Relaxed structures: Imm2 Cu2GeTe3(101) on P-6m2 InSe(0001)

1 cell of Cu2GeTe3(101) on 3 of InSe(0001), with [1-1-1] along [1-100]; the film is strained by −4.1% and −4.2% in the plane and +3.4% along its normal. The learned potential PET-MAD placed the film on the substrate, for up to three pairs of terminations. DFT then relaxed up to 6 Å on each side of the interface, with the rest of the substrate held and the rest of the film rigid, and the same atoms of each slab alone.

The interface (8 Cu, 4 Ge, 24 In, 24 Se and 12 Te atoms), relaxed in r2SCAN+rVV10:
72
Lattice="0 6.9732 0 -6.039 -3.4866 0 0 0 60.48" pbc="T T F"
Se -6.034 -3.48 7.772
Se -4.021 0.007 7.772
Se -2.008 3.493 7.772
In -6.034 -1.156 9.043
In -2.008 -1.156 9.043
In -4.021 2.331 9.043
In -2.013 -1.162 11.833
In -4.026 2.324 11.833
In 0 2.324 11.833
Se -4.026 0 13.1
Se 0 0 13.1
Se -2.013 3.487 13.1
Se -4.026 -2.324 16.222
Se -2.013 1.162 16.222
Se 0 4.649 16.222
In -4.026 0 17.49
In 0 0 17.49
In -2.013 3.487 17.49
In -4.026 0 20.278
In 0 0 20.278
In -2.013 3.487 20.278
Se -4.026 -2.324 21.546
Se -2.013 1.162 21.546
Se 0 4.649 21.546
Se -4.026 0 24.668
Se 0 0 24.668
Se -2.013 3.487 24.668
In -2.013 -1.162 25.935
In -4.026 2.324 25.935
In 0 2.324 25.935
In -2.013 -1.162 28.723
In -4.026 2.324 28.723
In 0 2.324 28.723
Se -4.026 0 29.991
Se 0 0 29.991
Se -2.013 3.487 29.991
Se -4.026 -2.324 33.113
Se -2.013 1.162 33.113
Se 0 4.649 33.113
In -6.037 -3.476 34.374
In -4.009 -0.01 34.362
In -2.022 3.479 34.374
In -3.97 -0.042 37.136
In -6.035 -3.461 37.168
In -2.042 3.455 37.169
Se -6.01 1.136 38.377
Se -2.012 1.141 38.524
Se -4.017 4.643 38.524
Cu -4.073 -2.325 40.949
Cu -2.049 1.177 40.949
Ge -0.031 4.648 41.158
Te -2.136 -1.109 42.03
Te -0.037 2.222 42.011
Te -3.971 2.381 42.007
Cu -4.175 2.415 44.517
Cu -0.174 2.379 44.52
Ge -2.124 -1.12 44.732
Te -4.273 0.122 45.541
Te -0.057 0.12 45.6
Te -2.166 3.445 45.607
Cu -0.227 0.119 48.109
Cu -2.258 3.592 48.12
Ge -4.176 0.065 48.251
Te -0.277 4.786 49.107
Te -4.256 -2.319 49.174
Te -2.148 1.318 49.166
Cu -4.244 -2.195 51.705
Cu -2.244 1.26 51.699
Ge -0.198 4.751 51.858
Te -2.276 -1.027 52.765
Te -0.233 2.357 52.762
Te -4.181 2.482 52.758

The strained slab of Imm2 Cu2GeTe3(101) alone (8 Cu, 4 Ge and 12 Te atoms), relaxed in r2SCAN+rVV10:
24
Lattice="0 6.9732 0 -6.039 -3.4866 0 0 0 25.6" pbc="T T F"
Ge -0.185 4.731 6.652
Cu -4.221 -2.255 7.772
Cu -2.191 1.259 7.774
Te -4.316 2.334 8.13
Te -0.175 2.534 8.131
Te -2.111 -1.131 8.152
Cu -4.215 2.402 10.653
Cu -0.187 2.414 10.654
Ge -2.066 -1.158 10.846
Te -4.248 0.102 11.649
Te -0.059 0.156 11.747
Te -2.2 3.423 11.754
Cu -0.162 0.075 14.248
Cu -2.193 3.548 14.258
Ge -4.111 0.021 14.39
Te -0.212 4.742 15.246
Te -4.191 -2.363 15.313
Te -2.083 1.274 15.305
Cu -4.179 -2.239 17.844
Cu -2.18 1.216 17.838
Ge -0.133 4.707 17.996
Te -2.211 -1.071 18.903
Te -0.168 2.313 18.9
Te -4.117 2.438 18.897
